Relaxed structures: amorphous SiO2/HfO2 with an oxide layer of 75% Sc and 25% Na

Each slab has the added oxide between SiO2 below and HfO2 above. Learned potentials melted, quenched and relaxed it. DFT then relaxed only its middle, for up to 12 steps.

A slab (Hf24Na2O106Sc6Si24), relaxed in r2SCAN:
162
Lattice="10.5 0 0 0 10.5 0 0 0 28" pbc="T T F"
O 3.771 7.743 5.028
O 9.585 5.311 5.132
O 9.933 0.17 5.306
O 9.465 2.635 5.255
O 1.26 6.575 5.305
O 5.697 9.625 5.309
O 1.648 9.165 5.406
O 7.476 1.032 5.669
Si 2.315 7.725 5.724
O 9.752 8.157 5.685
O 6.062 6.858 5.799
Si 5.131 8.196 5.815
Si 10.224 6.617 5.87
Si 9.016 1.282 6.023
O 4.958 1.707 6.005
Si 0.182 9.459 6.022
Si 6.038 0.501 6.132
Si 9.757 3.975 6.06
O 5.662 4.224 6.374
O 0.708 3.971 6.777
Si 4.71 3.021 6.943
O 3.136 3.356 6.971
Si 5.891 5.716 6.973
O 8.655 4.036 7.248
O 2.402 7.455 7.335
O 9.818 6.382 7.441
O 4.741 8.423 7.386
O 9.345 1.273 7.643
O 0.458 9.829 7.598
O 6.136 0.165 7.691
Si 1.774 3.389 7.842
O 4.539 5.926 7.865
O 7.151 5.95 7.962
Si 8.667 5.42 8.082
Si 3.788 7.325 8.142
O 1.317 1.88 8.273
Si 0.189 0.711 8.432
O 5.104 2.772 8.488
O 2.16 4.381 9.066
Si 5.889 10.359 9.247
O 4.264 10.087 9.507
O 8.955 5.294 9.62
O 3.208 6.968 9.641
O 10.322 0.488 9.978
O 6.698 9.189 9.981
O 6.213 1.226 10.148
Si 5.163 2.487 10.085
Si 2.436 5.588 10.157
Na 7.537 7.044 10.426
O 3.733 1.885 10.6
O 0.909 5.906 10.574
Si 3.636 0.267 10.862
Si 9.966 5.252 10.885
O 5.487 3.739 11.08
O 2.079 10.46 11.119
O 9.947 3.681 11.317
Si 0.532 0.285 11.417
O 3.297 5.062 11.414
O 9.23 6.189 11.929
Sc 6.227 9.359 11.982
O 10.405 9.492 12.142
O 4.447 10.292 12.161
Si 4.468 4.332 12.276
O 6.412 7.393 12.318
O 0.445 1.571 12.421
Si 10.275 3.03 12.777
O 3.989 3.21 13.301
O 1.066 7.27 13.284
O 7.53 9.864 13.256
O 5.177 5.383 13.375
O 0.756 4.111 13.49
Si 0.294 8.642 13.464
Na 2.963 1.217 13.583
Si 6.397 6.482 13.636
Sc 10.022 6.101 13.713
O 9.056 2.901 13.854
O 7.685 5.518 13.972
O 9.467 8.127 14.326
O 1.074 9.698 14.481
O 6.381 7.474 14.965
Hf 7.679 9.211 15.038
Hf 8.042 3.988 15.221
Sc 4.292 3.783 15.257
O 6.287 3.068 15.394
Sc 1.26 3.996 15.471
O 2.791 5.157 15.463
O 2.668 2.385 15.575
O 9.905 5.185 15.551
O 6.499 0.113 15.703
Si 0.35 9.751 15.923
O 9.348 10.375 15.931
O 0.507 8.365 16.805
O 1.084 0.334 16.912
O 4.886 5.315 16.908
Hf 6.287 1.565 16.962
O 8.261 2.77 16.99
O 7.843 5.369 16.952
O 8.097 8.033 17.041
Sc 3.053 6.328 17.099
O 4.511 2.795 17.207
O 0.696 2.93 17.223
O 4.415 7.89 17.154
Hf 9.666 6.479 17.26
Sc 6.232 6.791 17.262
O 1.066 5.767 17.363
Hf 2.89 1.513 17.477
O 4.679 0.369 17.629
Hf 9.69 1.404 17.642
O 7.71 0.504 18.069
Hf 7.944 4.082 18.702
Hf 1.065 4.22 18.749
Hf 4.737 4.183 18.692
Hf 4.323 9.149 18.66
Hf 1.053 9.151 18.732
Hf 8.156 9.193 18.731
O 2.955 5.108 18.768
O 9.662 5.179 18.822
O 2.618 10.383 18.824
O 9.937 10.373 18.931
O 6.35 5.375 19.014
O 6.266 8.29 19.045
O 2.614 2.622 19.12
O 6.328 2.717 19.051
O 9.777 7.825 19.112
O 2.662 7.87 19.124
O 9.641 2.638 19.228
O 0.989 3.813 20.81
O 4.495 3.812 20.803
O 7.993 3.813 20.806
O 0.994 9.064 20.82
O 4.496 9.065 20.82
O 7.997 9.067 20.821
O 0.993 1.286 21.007
O 4.494 1.285 21.006
O 7.994 1.286 21.014
O 0.995 6.538 21.007
O 4.495 6.538 21.003
O 7.994 6.54 21.008
Hf 2.744 2.402 21.29
Hf 6.244 2.401 21.291
Hf 9.743 2.404 21.295
Hf 2.745 7.655 21.301
Hf 6.244 7.656 21.3
Hf 9.745 7.656 21.302
Hf 0.993 5.066 22.394
Hf 4.494 5.065 22.388
Hf 7.992 5.065 22.392
Hf 0.994 10.32 22.402
Hf 4.493 10.319 22.403
Hf 7.994 10.318 22.406
O 2.744 0.969 22.824
O 6.24 0.966 22.828
O 9.745 0.968 22.828
O 2.745 3.773 22.759
O 6.242 3.771 22.761
O 9.74 3.773 22.767
O 2.745 6.214 22.821
O 6.242 6.212 22.821
O 9.743 6.213 22.822
O 2.744 9.026 22.774
O 6.245 9.023 22.776
O 9.747 9.025 22.777

A slab (Hf24Na2O106Sc6Si24), relaxed in r2SCAN:
162
Lattice="10.5 0 0 0 10.5 0 0 0 29" pbc="T T F"
O 0.125 0.099 5.41
O 0.422 7.996 5.467
O 2.744 9.601 5.617
O 8.546 9.056 5.713
O 8.246 1.367 5.834
Si 1.164 9.407 5.875
O 7.656 3.997 6.019
O 8.871 6.288 5.977
Si 9.131 0.048 6.117
Si 9.46 7.758 6.197
O 4.395 0.877 6.566
O 6.388 6.367 6.554
O 4.925 8.612 6.631
Si 7.792 2.586 6.824
Si 7.702 5.45 6.753
Si 3.871 9.848 6.801
O 3.899 6.18 7.274
Si 5.206 7.167 7.314
O 3.931 3.467 7.378
O 6.352 2.299 7.478
O 1.158 9.436 7.487
Si 4.771 2.083 7.61
O 9.299 10.493 7.746
O 9.624 7.905 7.833
O 8.867 2.793 8.035
Si 3.706 4.853 8.21
Si 10.282 9.322 8.293
O 7.91 5.144 8.358
O 3.472 9.816 8.389
O 2.251 5.004 8.908
O 5.641 7.363 8.879
O 4.45 1.598 9.123
Si 8.786 3.986 9.146
O 4.899 4.923 9.334
O 10.186 4.758 9.411
Si 4.334 0.028 9.597
O 5.919 10.117 9.653
Na 8.859 6.998 9.893
O 10.437 9.371 9.886
Si 1.193 4.686 10.043
Si 5.279 6.309 10.117
O 1.549 3.183 10.525
O 8.027 3.552 10.488
O 8.35 0.073 10.775
O 6.649 6.278 10.991
O 3.596 10.08 10.963
Si 6.749 10.378 11.034
O 1.366 5.894 11.088
O 4.028 6.575 11.102
Si 9.883 10.247 11.172
O 0.203 1.117 11.389
Si 0.728 2.589 11.797
O 6.676 8.962 11.836
O 6.007 0.987 11.907
O 10.065 3.713 11.952
Si 2.62 6.482 11.991
Si 8.457 3.528 12.092
O 2.256 8.06 12.159
O 8.725 7.233 12.296
Si 3.179 9.375 12.392
Si 7.349 6.368 12.471
O 10.15 9.304 12.455
O 7.765 4.844 12.785
O 8.152 2.201 12.886
O 1.598 2.751 13.128
O 2.668 5.562 13.296
O 4.46 8.827 13.256
Si 6.072 8.755 13.327
O 2.436 10.428 13.312
Si 9.743 8.007 13.355
O 6.49 7.167 13.599
Sc 6.51 1.442 13.754
O 0.123 6.787 13.977
Sc 2.59 1.561 14.348
O 6.562 9.907 14.347
Sc 1.234 4.591 14.408
O 9.867 3.792 14.616
O 4.651 1.757 14.669
O 9.297 8.7 14.796
O 6.828 3.329 14.873
Si 8.437 3.656 15.354
O 2.666 3.278 15.566
Hf 4.858 3.531 15.804
Na 4.816 10.135 15.825
O 1.306 0.976 15.89
Sc 10.07 6.945 15.933
O 8.382 5.201 16.033
Sc 10.209 10.192 16.026
O 5.501 5.335 16.189
O 1.12 5.665 16.243
O 8.539 2.262 16.294
O 0.583 8.618 16.766
O 5.73 2.857 17.43
Hf 6.951 5.692 17.428
Hf 2.154 2.007 17.501
O 3.47 0.257 17.643
O 5.942 7.516 17.648
O 6.228 0.174 17.718
O 8.578 7.33 17.672
O 8.83 10.42 17.672
O 3.477 3.79 17.757
O 3.021 7.22 17.913
Hf 7.48 1.891 17.965
Hf 2.116 5.342 17.956
O 0.846 3.381 18.238
Hf 7.193 8.977 18.203
Sc 2.071 9.159 18.156
O 7.993 3.898 18.266
O 1.016 0.599 18.45
O 0.446 5.728 19.017
O 5.733 5.403 19.122
Hf 4.718 0.289 19.311
Hf 4.792 3.574 19.34
Hf 9.674 3.952 19.309
Hf 4.551 7.215 19.269
Hf 9.941 0.041 19.402
Hf 9.738 7.252 19.396
O 0.54 8.795 19.496
O 8.927 1.923 19.624
O 5.811 8.997 19.645
O 6.013 1.929 19.683
O 3.353 1.988 19.696
O 3.266 5.471 19.808
O 8.48 8.984 19.827
O 3.329 9.061 19.783
O 8.585 5.625 19.911
O 4.463 0.249 21.451
O 9.716 0.251 21.463
O 4.463 3.756 21.456
O 9.715 3.753 21.464
O 4.463 7.249 21.453
O 9.716 7.248 21.463
O 1.937 0.249 21.649
O 1.934 3.753 21.643
O 1.933 7.247 21.649
O 7.188 0.25 21.653
O 7.189 3.751 21.653
O 7.187 7.251 21.655
Hf 3.053 2.002 21.931
Hf 8.306 2 21.943
Hf 3.054 5.501 21.936
Hf 8.306 5.503 21.947
Hf 3.051 8.998 21.933
Hf 8.303 9.001 21.945
Hf 0.471 0.249 23.044
Hf 5.714 0.249 23.037
Hf 0.471 3.75 23.044
Hf 5.717 3.751 23.041
Hf 0.469 7.248 23.047
Hf 5.713 7.25 23.041
O 4.421 2.002 23.405
O 9.675 2.001 23.418
O 4.419 5.509 23.414
O 9.673 5.506 23.423
O 4.42 9.002 23.406
O 9.676 9.002 23.416
O 1.618 2.003 23.46
O 6.862 2 23.465
O 1.618 5.496 23.467
O 6.861 5.499 23.469
O 1.619 8.997 23.466
O 6.862 9.001 23.469

A slab (Hf24Na2O106Sc6Si24), relaxed in r2SCAN:
162
Lattice="10.5 0 0 0 10.5 0 0 0 28" pbc="T T F"
O 7.008 1.477 5.249
O 7.602 4.289 5.282
O 7.91 9.407 5.334
O 3.692 1.853 5.449
O 3.615 4.779 5.549
O 8.846 6.849 5.507
O 2.352 7.379 5.625
O 5.194 10.15 5.653
O 0.074 8.82 5.857
Si 6.789 10.482 5.893
Si 7.038 2.917 6.018
O 2.514 9.981 5.951
Si 9.007 8.393 6.06
Si 3.836 0.393 6.203
Si 3.943 3.288 6.203
Si 7.943 5.652 6.154
Si 1.629 8.667 6.345
Si 2.973 6.073 6.372
O 6.534 6.389 6.466
O 5.534 3.272 6.559
O 1.665 5.462 7.123
O 8.116 2.613 7.185
O 2.869 3.189 7.433
O 4.109 6.675 7.378
O 8.678 5.124 7.518
O 6.96 10.434 7.514
O 0.127 3.354 7.737
O 8.649 8.45 7.658
O 3.984 0.674 7.808
Si 5.672 6.67 7.798
Si 1.584 4.051 7.901
Si 9.042 3.619 8.032
O 1.655 8.47 7.971
Si 7.398 9.168 8.434
O 6.181 8.06 8.493
O 5.913 5.393 8.766
Si 3.864 0.385 9.402
O 1.938 4.244 9.445
Si 1.365 9.27 9.375
O 2.24 0.143 9.597
O 8.794 3.472 9.599
O 10.333 9.74 9.588
O 7.756 9.559 9.929
O 4.567 9.576 9.987
O 4.334 1.692 10.303
Si 5.887 5.18 10.401
O 6.217 3.59 10.494
O 1.739 8.198 10.523
Si 9.134 10.083 10.628
O 9.038 1.153 10.865
Si 1.365 4.14 10.921
Si 9.218 2.755 11.004
O 0.352 2.903 11.077
O 6.587 6.514 11.05
O 0.873 5.628 11.232
Sc 4.928 8.046 11.15
Si 5.515 2.335 11.291
O 4.43 5.378 11.254
Na 2.257 1.385 11.934
O 6.361 1.165 11.963
O 2.523 3.701 11.952
O 9.193 9.226 12.001
Si 1.95 8.407 12.124
O 8.501 3.435 12.229
O 9.13 6.282 12.386
O 3.467 8.07 12.437
Si 3.893 4.373 12.461
Sc 7.729 7.621 12.496
O 6.134 8.88 12.469
O 4.907 3.146 12.574
Si 0.196 6.025 12.645
O 1.413 9.883 12.559
O 0.885 7.484 13.017
Hf 5.74 0.02 13.525
O 3.92 0.794 13.555
O 0.192 4.79 13.646
Sc 8.658 4.641 13.8
Hf 10.315 9.572 13.807
O 3.674 4.95 13.944
O 9.662 0.837 14.179
O 7.15 6.411 14.212
O 8.639 8.468 14.399
O 7.76 3.27 14.942
O 4.818 9.391 15.016
Sc 3.164 0.032 15.15
O 6.909 0.372 15.256
Si 8.132 7.182 15.266
O 1.268 9.493 15.28
Si 2.889 4.732 15.362
O 1.895 5.971 15.532
O 9.296 6.112 15.536
Hf 8.444 1.621 15.551
O 2.175 3.312 15.7
O 4.141 4.765 16.529
Na 5.805 2.918 16.66
O 7.286 7.576 16.65
O 4.616 0.773 16.768
O 2.068 0.881 16.845
O 9.959 4.075 16.812
Hf 0.433 6.154 16.837
Hf 5.812 9.674 16.803
O 10.029 0.951 16.924
O 9.891 8.176 16.868
Sc 5.618 6.159 17.008
O 4.699 7.956 17.055
Hf 0.938 2.701 17.231
Hf 0.831 9.665 17.276
O 7.795 2.313 17.547
O 1.691 7.651 17.645
O 6.923 4.996 17.796
O 1.608 4.823 17.965
O 7.498 9.79 18.032
Hf 8.641 4.166 18.311
Hf 3.476 0.95 18.444
Hf 8.654 8.106 18.359
Hf 3.412 4.281 18.538
Hf 3.398 8.057 18.546
Sc 8.745 0.901 18.562
O 2.23 2.558 18.741
O 9.551 6.153 18.683
O 2.263 9.785 18.729
O 4.71 2.691 18.898
O 4.433 6.131 18.887
O 4.782 9.707 18.904
O 9.965 2.634 19
O 9.952 9.616 18.96
O 3.492 0.911 20.597
O 8.742 0.893 20.597
O 3.493 4.404 20.591
O 8.742 4.394 20.591
O 3.492 7.913 20.594
O 8.742 7.897 20.595
O 0.771 0.904 20.793
O 6.021 0.902 20.79
O 0.771 4.401 20.793
O 6.021 4.402 20.787
O 0.769 7.906 20.794
O 6.021 7.905 20.789
Hf 4.906 2.652 21.076
Hf 10.157 2.651 21.078
Hf 4.909 6.153 21.072
Hf 10.159 6.15 21.078
Hf 4.905 9.654 21.079
Hf 10.155 9.653 21.081
Hf 2.242 0.906 22.184
Hf 7.491 0.897 22.181
Hf 2.247 4.404 22.179
Hf 7.494 4.396 22.177
Hf 2.244 7.907 22.181
Hf 7.492 7.897 22.18
O 8.786 2.645 22.549
O 8.791 6.141 22.55
O 3.542 6.157 22.545
O 6.345 2.65 22.604
O 1.096 2.656 22.609
O 3.54 2.66 22.552
O 1.102 6.156 22.604
O 6.349 6.15 22.601
O 6.344 9.65 22.607
O 8.786 9.642 22.555
O 1.095 9.659 22.61
O 3.537 9.658 22.554

A slab (Hf24Na2O106Sc6Si24), relaxed in r2SCAN:
162
Lattice="10.5 0 0 0 10.5 0 0 0 28" pbc="T T F"
O 0.666 5.363 5.081
O 9.705 2.914 5.163
O 4.953 0.424 5.521
O 2.442 7.147 5.45
O 10.183 0.298 5.59
O 7.594 1.298 5.601
O 0.193 8.203 5.687
O 2.316 9.972 5.688
Si 9.18 1.547 5.939
Si 10.303 4.247 5.896
O 4.221 5.457 5.929
Si 0.956 6.766 5.904
O 5.508 2.968 6.057
O 4.506 8.368 6.149
Si 6.073 1.426 6.203
O 6.653 5.391 6.194
Si 0.749 9.684 6.153
Si 3.874 9.891 6.224
O 9.153 5.271 6.355
Si 3.725 6.947 6.386
Si 5.353 4.503 6.574
O 0.578 3.699 7.218
Si 7.882 5.614 7.2
O 9.308 1.839 7.538
O 0.909 6.389 7.503
O 6.154 0.969 7.769
O 0.769 9.697 7.786
O 3.804 10.355 7.788
O 7.91 7.113 7.85
O 3.369 6.848 7.983
O 5.13 4.514 8.195
Si 10.492 2.656 8.313
O 7.689 4.542 8.421
Si 4.909 0.551 8.738
O 1.204 1.643 8.691
Si 2.011 6.292 8.689
Si 0.873 0.1 9.125
Si 6.299 4.728 9.265
O 4.454 1.867 9.516
O 2.27 4.887 9.481
Si 7.665 7.1 9.501
O 6.272 6.266 9.726
O 9.889 3.059 9.773
O 9.961 0.349 9.912
O 1.493 7.28 9.893
O 5.24 9.97 9.855
O 1.823 9.842 10.195
O 7.291 8.503 10.251
O 8.831 6.6 10.443
O 6.157 3.712 10.469
Si 9.709 1.712 10.76
Si 4.976 2.662 10.821
Si 2.745 4.679 11.044
Si 1.396 8.471 11.016
Si 6.005 9.176 10.98
O 8.148 1.66 11.115
O 3.656 3.388 11.322
Na 9.76 4.914 11.385
O 3.646 5.947 11.47
O 10.431 8.66 11.735
O 4.943 8.262 11.775
O 0.325 1.89 11.922
O 1.437 4.336 11.929
O 5.632 1.77 11.975
O 6.785 10.059 12.07
Sc 8.68 7.877 12.159
Si 7.122 1.136 12.259
O 2.248 8.186 12.351
Si 4.618 6.791 12.456
O 6.098 6.155 12.725
Si 0.97 3.053 12.912
O 9.629 6.58 13.258
O 7.75 1.548 13.631
O 10.148 3.714 13.559
Na 3.733 9.4 13.633
Sc 0.796 7.854 13.792
O 2.114 2.557 13.902
O 8.199 8.862 13.909
O 4.108 6.849 14.014
O 5.045 3.923 14.614
O 7.676 4.722 14.68
Hf 5.878 5.72 14.709
O 5.168 1.261 14.783
Sc 6.804 2.791 14.769
Hf 9.718 5.149 14.78
O 1.125 6.176 14.828
O 2.094 8.741 15.143
Sc 3.673 2.549 15.215
Si 8.023 8.451 15.425
O 6.831 7.329 15.619
Sc 2.691 6.663 15.931
O 9.485 7.821 15.882
O 10.345 4.221 16.398
Hf 5.562 0.406 16.533
O 7.07 1.969 16.489
O 7.357 9.6 16.515
O 4.688 6.068 16.557
O 3.474 0.864 16.675
O 4.548 9.009 16.755
Hf 2.423 9.605 16.951
O 4.191 3.136 17.146
O 0.425 9.961 17.217
O 2.345 5.233 17.332
O 7.473 4.525 17.49
Hf 5.863 7.569 17.535
O 1.817 7.753 17.588
Hf 10.29 7.887 17.745
O 1.103 2.183 18.027
O 7.919 7.567 18.029
Hf 0.693 4.259 18.118
Hf 4.261 4.75 18.271
O 6.167 0.804 18.432
Hf 7.446 2.623 18.37
O 10.039 6.049 18.469
O 8.825 1.026 18.633
Sc 3.23 1.849 18.585
Hf 7.634 9.821 18.68
Hf 0.323 0.604 18.894
Hf 7.979 5.667 18.931
O 5.805 6.085 18.861
O 2.339 10.479 18.941
O 5.948 8.844 19.144
O 5.776 3.478 19.203
O 2.619 3.718 19.224
O 9.193 3.736 19.186
O 9.551 9.129 19.19
O 4.104 2.149 20.797
O 0.601 2.151 20.802
O 7.603 2.153 20.796
O 0.61 7.402 20.783
O 4.104 7.4 20.794
O 7.603 7.402 20.787
O 0.61 4.677 20.986
O 4.107 4.676 20.987
O 7.607 4.68 20.984
O 0.608 9.932 20.98
O 4.109 9.928 20.993
O 7.606 9.93 20.987
Hf 2.358 3.561 21.28
Hf 5.857 3.563 21.276
Hf 9.356 3.565 21.281
Hf 2.356 8.814 21.272
Hf 5.857 8.815 21.277
Hf 9.357 8.817 21.266
Hf 0.606 0.896 22.381
Hf 4.108 0.9 22.382
Hf 7.607 0.901 22.38
Hf 4.108 6.147 22.377
Hf 0.61 6.154 22.37
Hf 7.608 6.152 22.372
O 2.351 7.446 22.747
O 5.86 7.443 22.749
O 9.358 7.448 22.737
O 2.356 2.193 22.756
O 5.855 2.194 22.751
O 9.35 2.197 22.758
O 2.359 5.003 22.802
O 5.858 5.001 22.8
O 9.359 5.008 22.8
O 2.353 10.251 22.801
O 5.86 10.251 22.808
O 9.359 10.253 22.798

A slab (Hf24Na2O106Sc6Si24), relaxed in r2SCAN:
162
Lattice="10.5 0 0 0 10.5 0 0 0 29" pbc="T T F"
O 6.724 8.22 5.344
O 9.567 7.525 5.366
O 1.742 6.793 5.821
O 4.538 7.1 5.865
Si 8.147 7.855 6.133
Si 0.199 6.823 6.344
Si 5.357 8.448 6.283
O 7.968 3.675 6.514
O 10.166 5.298 6.593
Si 3.17 6.574 6.594
O 4.016 9.436 6.625
O 6.979 1.038 6.806
O 5.403 3.307 6.794
O 3.407 5.007 6.845
O 8.493 9.266 6.916
O 7.877 6.436 6.978
Si 6.842 2.643 7.142
Si 8.683 5.002 7.2
O 6.141 8.973 7.64
Si 7.304 10.127 7.627
O 0.11 7.643 7.746
Si 4.506 4.257 7.761
O 3.148 7.397 7.998
Si 3.329 9.028 8.073
O 1.824 9.548 8.323
O 5.345 5.358 8.674
O 6.963 2.756 8.752
O 3.683 3.305 8.772
O 8.854 4.557 8.773
Si 0.592 8.653 8.91
O 7.638 0.006 9.154
O 9.391 1.949 9.399
O 4.172 9.455 9.389
O 10.077 9.801 9.393
Si 8.313 3.218 9.572
Si 9.027 0.436 9.847
Si 5.255 5.739 10.231
O 0.803 7.735 10.216
Si 3.864 3.095 10.352
O 4.301 6.999 10.442
Si 4.638 8.572 10.727
O 4.748 1.832 10.868
O 2.372 2.987 10.925
O 4.66 4.421 11.003
O 6.697 6.021 10.968
O 6.264 8.591 10.973
O 7.876 3.503 11.071
O 8.835 7.716 11.344
O 8.877 0.493 11.463
Si 10.477 7.895 11.603
Si 7.253 7.473 11.651
O 3.826 8.862 12.114
O 0.267 9.445 12.175
O 0.613 1.664 12.355
Si 1.993 2.502 12.434
Si 10.095 0.416 12.518
Si 4.782 1.527 12.482
Sc 6.821 4.221 12.572
O 0.623 7.074 12.779
O 5.649 0.24 12.908
O 3.189 1.479 12.9
O 5.499 2.772 13.233
O 6.965 7.195 13.198
O 2.001 3.821 13.354
Na 0.015 5.111 13.661
Si 3.645 8.471 13.707
O 8.346 4.097 13.771
O 9.772 0.198 14.062
O 3.795 6.884 14.055
Sc 3.497 4.886 14.224
O 5.513 4.958 14.307
Sc 0.392 8.697 14.29
O 2.366 9.143 14.373
Si 5.689 10.448 14.544
O 5.037 8.913 14.565
Sc 5.954 6.869 14.837
O 9.679 7.204 14.842
O 4.632 0.979 15.184
O 7.102 0.118 15.25
Sc 5.343 2.824 15.444
Si 8.422 4.178 15.378
Na 2.387 0.696 15.729
O 3.608 3.757 15.828
O 7.783 5.678 15.76
O 9.942 3.967 15.861
Sc 8.956 0.313 15.97
Si 8.632 7.063 16.008
O 7.279 3.224 16.071
O 7.319 8.041 16.079
O 10.47 9.438 16.123
O 9.255 1.747 17.377
O 9.317 7.129 17.473
O 1.775 2.29 17.581
O 5.213 2.361 17.589
O 5.064 7.569 17.633
O 1.838 7.589 17.744
O 1.712 4.817 17.761
O 5.264 4.861 17.772
O 8.615 9.809 17.835
O 1.898 10.104 17.844
O 5.144 10.085 17.785
Hf 0.05 3.493 17.862
Hf 3.416 3.596 17.945
Hf 0.182 8.788 18.031
Hf 6.766 8.846 17.968
Hf 6.866 3.628 18.127
O 8.701 4.495 18.07
Hf 3.477 8.77 18.249
Hf 8.83 0.876 19.23
O 7.101 7.305 19.196
Hf 1.752 1.04 19.277
Hf 5.239 0.982 19.256
O 7.097 2.057 19.334
Hf 8.86 6.112 19.308
Hf 1.731 6.18 19.285
Hf 5.23 6.216 19.266
O 3.507 2.135 19.447
O 10.495 2.144 19.495
O 0.008 7.361 19.58
O 0.062 4.824 19.704
O 3.504 4.844 19.668
O 3.507 7.371 19.668
O 0.021 10.095 19.666
O 6.917 10.066 19.713
O 6.906 4.868 19.785
O 3.546 10.113 19.793
O 1.752 0.741 21.406
O 5.263 0.743 21.403
O 8.757 0.748 21.404
O 1.76 5.991 21.398
O 5.255 5.993 21.401
O 8.756 5.996 21.398
O 1.758 3.461 21.595
O 5.256 3.464 21.591
O 8.757 3.468 21.599
O 1.755 8.714 21.596
O 5.256 8.715 21.6
O 8.755 8.719 21.595
Hf 0.008 4.58 21.881
Hf 3.507 4.58 21.882
Hf 7.005 4.582 21.881
Hf 0.005 9.834 21.887
Hf 3.506 9.828 21.886
Hf 7.006 9.834 21.888
Hf 1.756 1.994 22.989
Hf 5.257 1.996 22.985
Hf 8.756 1.996 22.99
Hf 1.755 7.241 22.984
Hf 5.255 7.243 22.987
Hf 8.755 7.246 22.983
O 0.003 0.7 23.364
O 3.508 0.699 23.356
O 7.01 0.701 23.364
O 0.007 3.143 23.413
O 3.507 3.141 23.412
O 7.004 3.144 23.41
O 0.008 5.949 23.353
O 3.506 5.947 23.357
O 7.005 5.95 23.355
O 0.004 8.391 23.412
O 3.503 8.389 23.415
O 7.006 8.392 23.413

A slab (Hf24Na2O106Sc6Si24), relaxed in r2SCAN:
162
Lattice="10.5 0 0 0 10.5 0 0 0 29" pbc="T T F"
O 8.241 4.316 5.424
O 0.232 5.026 5.543
O 5.349 4.508 5.556
O 10.277 2.437 5.946
O 2.716 5.594 5.957
O 0.695 7.567 6.014
Si 9.689 3.949 6.129
Si 6.854 4.629 6.239
O 0.072 10.287 6.192
O 8.18 1.117 6.386
Si 1.188 6.043 6.361
O 2.595 9.152 6.373
Si 3.985 4.705 6.482
O 5.634 1.477 6.606
Si 9.772 1.103 6.744
O 3.477 3.138 6.721
O 6.851 6.189 6.748
Si 0.996 9.025 6.68
O 5.046 8.304 7.185
Si 7.044 1.832 7.301
Si 4.295 1.884 7.418
O 6.988 3.467 7.39
Si 3.743 9.258 7.522
O 3.729 0.395 7.735
O 4.532 5.652 7.733
Si 5.669 6.847 7.688
O 9.613 4.097 7.757
O 0.929 5.877 7.972
O 0.747 9.041 8.291
O 9.845 1.242 8.395
O 7.288 1.22 8.797
O 4.702 2.615 8.802
Si 10.188 5.199 8.795
O 3.22 8.6 8.915
O 8.946 6.193 9.08
O 6.398 7.083 9.113
Si 8.718 1.021 9.531
Si 1.765 8.99 9.535
O 1.786 0.045 10
Si 7.654 6.548 9.988
O 8.826 9.996 10.062
O 0.227 4.583 10.175
Si 4.672 2.248 10.4
O 5.519 0.878 10.648
O 1.382 8.02 10.727
O 8.867 2.02 10.802
O 7.176 5.253 10.828
O 3.221 1.902 11.067
O 8.046 7.699 11.053
O 5.284 3.496 11.218
Si 2.034 0.849 11.347
Si 8.418 9.213 11.404
O 0.73 1.597 11.847
Si 0.496 4.774 11.765
Si 6.114 4.694 11.908
Si 5.716 0.065 12.018
O 2.054 4.56 12.102
O 7.189 9.96 12.135
Si 9.752 2.148 12.169
O 4.685 9.307 12.15
O 0.021 6.195 12.379
O 5.125 5.854 12.54
Sc 0.731 7.977 12.54
O 9.65 9.251 12.471
O 2.236 10.18 12.519
O 9.994 3.712 12.554
O 5.393 1.119 13.21
Sc 3.155 5.66 13.241
Si 3.451 9.311 13.183
O 6.86 4.277 13.303
O 9.096 1.33 13.392
O 2.856 7.811 13.487
Na 9.746 5.527 14.386
Hf 9.725 10.137 14.443
Na 7.234 2.355 14.498
Si 4.459 1.078 14.58
O 3.275 2.166 14.586
Hf 6.108 5.699 14.589
O 7.939 6.773 14.609
O 3.838 10.04 14.57
O 0.48 8.49 14.668
O 1.759 5.674 14.829
O 4.201 4.998 14.899
O 8.077 9.407 15.183
Sc 2.032 7.503 15.525
O 5.809 7.694 15.605
Si 7.462 7.957 15.591
O 0.097 0.887 15.661
O 5.535 1.329 15.724
Sc 2.816 3.702 15.675
O 6.622 4.644 16.133
O 1.866 9.133 17.148
O 1.477 3.101 17.2
O 7.68 7.744 17.219
O 4.015 3.136 17.328
O 1.791 6.479 17.391
Hf 0.088 1.353 17.537
O 9.444 3.059 17.52
O 4.306 9.805 17.527
O 9.758 6.403 17.575
Sc 5.334 1.104 17.675
O 4.661 6.385 17.729
O 9.808 9.869 17.742
Hf 5.538 4.471 17.784
Hf 5.615 8.291 17.844
Sc 0.328 4.72 17.934
O 6.75 10.219 17.95
Hf 0.4 8.087 18
O 6.501 2.628 18.282
O 1.654 1.059 18.818
Hf 2.862 9.804 18.913
Hf 2.811 2.894 19
O 7.049 4.959 18.997
Hf 8.237 6.554 19
Hf 8.213 3.126 19.094
Hf 3.027 6.371 19.059
Hf 8.27 9.782 19.068
O 1.763 4.662 19.295
O 4.135 1.22 19.444
O 9.147 1.226 19.409
O 6.914 8.088 19.446
O 4.239 4.566 19.52
O 1.696 8.104 19.494
O 4.221 8.18 19.477
O 9.496 4.732 19.552
O 9.509 8.14 19.572
O 3.046 2.93 21.174
O 8.296 2.924 21.175
O 3.045 6.425 21.174
O 8.294 6.428 21.174
O 3.044 9.924 21.173
O 8.294 9.927 21.175
O 0.325 2.925 21.37
O 5.574 2.925 21.372
O 0.323 6.421 21.371
O 5.574 6.427 21.369
O 0.321 9.924 21.371
O 5.575 9.926 21.371
Hf 4.462 1.175 21.655
Hf 9.71 1.175 21.657
Hf 4.46 4.676 21.657
Hf 9.71 4.673 21.657
Hf 4.46 8.177 21.656
Hf 9.709 8.172 21.656
Hf 1.798 2.925 22.761
Hf 7.048 2.925 22.761
Hf 1.797 6.422 22.761
Hf 7.046 6.426 22.759
Hf 1.796 9.923 22.758
Hf 7.048 9.925 22.762
O 3.094 1.177 23.126
O 8.345 1.178 23.132
O 3.094 4.678 23.133
O 8.341 4.676 23.129
O 3.095 8.175 23.131
O 8.345 8.175 23.133
O 0.653 1.175 23.183
O 5.902 1.175 23.186
O 0.651 4.673 23.187
O 5.901 4.677 23.184
O 0.653 8.173 23.181
O 5.903 8.178 23.183
